Relaxed crystal structures

Gd3Ru (Pnma), relaxed in r2SCAN:
{"group": "Pnma", "cell": {"a": 7.228, "b": 9.573, "c": 6.328}, "sites": [["Gd", "4c", 0.0454, 0.25, 0.1429], ["Gd", "8d", 0.1715, 0.0671, 0.6701], ["Ru", "4c", 0.3801, 0.25, 0.9462]]}

Gd2Mg2Ru (I4/mmm), relaxed in r2SCAN:
{"group": "I4/mmm", "cell": {"a": 3.43, "c": 20.573}, "sites": [["Ru", "2a", 0, 0, 0], ["Gd", "4e", 0, 0, 0.4187], ["Mg", "4e", 0, 0, 0.2043]]}

Gd2Mg3Ru (P4/mmm), relaxed in r2SCAN:
{"group": "P4/mmm", "cell": {"a": 3.4, "c": 12.461}, "sites": [["Ru", "1a", 0, 0, 0], ["Gd", "2h", 0.5, 0.5, 0.1354], ["Mg", "2g", 0, 0, 0.3428], ["Mg", "1d", 0.5, 0.5, 0.5]]}

Gd2Mg7Ru (P4/mmm), relaxed in r2SCAN:
{"group": "P4/mmm", "cell": {"a": 3.451, "c": 19.494}, "sites": [["Ru", "1a", 0, 0, 0], ["Gd", "2h", 0.5, 0.5, 0.0855], ["Mg", "2g", 0, 0, 0.2129], ["Mg", "2h", 0.5, 0.5, 0.3083], ["Mg", "2g", 0, 0, 0.4043], ["Mg", "1d", 0.5, 0.5, 0.5]]}

GdRuAl4Ge2 (R-3m), relaxed in r2SCAN:
{"group": "R-3m", "cell": {"a": 4.076, "c": 32.053}, "sites": [["Ru", "3a", 0, 0, 0], ["Gd", "3b", 0, 0, 0.5], ["Al", "6c", 0, 0, 0.0792], ["Al", "6c", 0, 0, 0.306], ["Ge", "6c", 0, 0, 0.222]]}

Gd3MgRu2 (P4/mmm), relaxed in r2SCAN:
{"group": "P4/mmm", "cell": {"a": 3.444, "c": 11.664}, "sites": [["Gd", "1a", 0, 0, 0], ["Ru", "2h", 0.5, 0.5, 0.1536], ["Gd", "2g", 0, 0, 0.2889], ["Mg", "1d", 0.5, 0.5, 0.5]]}

GdMg8Ru (P4/mmm), relaxed in r2SCAN:
{"group": "P4/mmm", "cell": {"a": 3.389, "c": 38.37}, "sites": [["Ru", "1a", 0, 0, 0], ["Gd", "2h", 0.5, 0.5, 0.0438], ["Mg", "2g", 0, 0, 0.1109], ["Mg", "2h", 0.5, 0.5, 0.162], ["Mg", "2g", 0, 0, 0.2132], ["Mg", "2h", 0.5, 0.5, 0.2643], ["Mg", "2g", 0, 0, 0.3155], ["Mg", "2h", 0.5, 0.5, 0.3673], ["Mg", "2g", 0, 0, 0.4195], ["Mg", "2h", 0.5, 0.5, 0.4658], ["Ru", "1b", 0, 0, 0.5]]}

GdMg8Ru (P4/mmm), relaxed in PBE:
{"group": "P4/mmm", "cell": {"a": 3.382, "c": 39.274}, "sites": [["Ru", "1a", 0, 0, 0], ["Gd", "2h", 0.5, 0.5, 0.0432], ["Mg", "2g", 0, 0, 0.1089], ["Mg", "2h", 0.5, 0.5, 0.1604], ["Mg", "2g", 0, 0, 0.212], ["Mg", "2h", 0.5, 0.5, 0.2636], ["Mg", "2g", 0, 0, 0.3154], ["Mg", "2h", 0.5, 0.5, 0.3677], ["Mg", "2g", 0, 0, 0.4196], ["Mg", "2h", 0.5, 0.5, 0.4661], ["Ru", "1b", 0, 0, 0.5]]}

Li2Gd3Mg13Ru2 (P4/mmm), relaxed in r2SCAN:
{"group": "P4/mmm", "cell": {"a": 3.407, "c": 38.165}, "sites": [["Gd", "1a", 0, 0, 0], ["Ru", "2h", 0.5, 0.5, 0.047], ["Gd", "2g", 0, 0, 0.0895], ["Mg", "2h", 0.5, 0.5, 0.1561], ["Mg", "2g", 0, 0, 0.2074], ["Mg", "2h", 0.5, 0.5, 0.2593], ["Mg", "2g", 0, 0, 0.3106], ["Li", "2h", 0.5, 0.5, 0.3548], ["Mg", "2g", 0, 0, 0.3984], ["Mg", "2h", 0.5, 0.5, 0.449], ["Mg", "1b", 0, 0, 0.5]]}

Li2Gd3Mg13Ru2 (Pmmm), relaxed in r2SCAN:
{"group": "Pmmm", "cell": {"a": 3.535, "b": 4.903, "c": 25.276}, "sites": [["Li", "2q", 0, 0, 0.4009], ["Gd", "1a", 0, 0, 0], ["Gd", "2r", 0, 0.5, 0.1016], ["Mg", "1d", 0.5, 0, 0.5], ["Mg", "1f", 0.5, 0.5, 0], ["Mg", "1g", 0, 0.5, 0.5], ["Mg", "2q", 0, 0, 0.1876], ["Mg", "2r", 0, 0.5, 0.3058], ["Mg", "2s", 0.5, 0, 0.3004], ["Mg", "2t", 0.5, 0.5, 0.21], ["Mg", "2t", 0.5, 0.5, 0.4026], ["Ru", "2s", 0.5, 0, 0.1004]]}
